Relaxed point defects in PdP2 (C2/c)

Each is one defect in a periodic cell, named by the atoms that it adds and removes. Nearby atoms may have rearranged, and its site needn't be the most stable one. Unless it was free, the lattice is the bulk crystal's, which may come from another functional.

One interstitial He atom (HeP32Pd16), relaxed in r2SCAN with the lattice free:
49
Lattice="-0.8316 0.0002 -10.0469 -6.103 -5.8657 10.0601 -6.1032 5.865 10.06" pbc="T T T"
P -2.045 -0.69 -5.863
P -3.558 0.763 -3.331
Pd -3.656 -1.435 -2.524
P -3.688 2.241 -1.663
P -5.124 -0.682 -0.844
Pd -1.802 -1.38 -0.111
Pd -5.19 -4.365 -0.011
Pd -5.158 1.506 0.019
P -5.269 -2.165 0.819
P -1.753 0.761 0.816
P -5.167 3.711 0.873
He -7.66 2.896 1.257
P -3.218 -2.154 1.627
P -6.632 -5.104 1.684
P -6.625 0.753 1.694
Pd -6.703 -1.43 2.516
Pd -3.195 1.501 2.511
Pd -6.582 4.486 2.611
P -6.762 -3.621 3.345
P -3.271 -0.698 3.33
P -6.673 2.233 3.419
P -4.698 -3.624 4.163
P -8.146 -0.686 4.204
P -4.629 2.223 4.219
Pd -8.217 -4.363 5.035
Pd -4.737 -1.433 5.017
Pd -8.201 1.502 5.043
P -8.275 -2.166 5.869
P -4.774 0.754 5.88
P -8.275 3.7 5.867
P -6.213 -2.166 6.69
P -9.714 0.754 6.679
P -6.213 3.7 6.693
Pd -6.272 -4.363 7.525
Pd -9.752 -1.433 7.542
Pd -6.286 1.502 7.517
P -9.859 2.223 8.34
P -6.342 -0.686 8.355
P -6.34 5.175 8.363
P -7.815 2.233 9.141
P -7.726 -3.621 9.215
P -11.217 -0.698 9.23
Pd -7.785 -1.429 10.043
P -7.864 0.753 10.866
P -9.219 -2.166 11.74
Pd -9.332 1.505 12.54
P -9.364 -0.683 13.404
Pd -10.832 -1.435 15.084
P -10.93 0.763 15.891
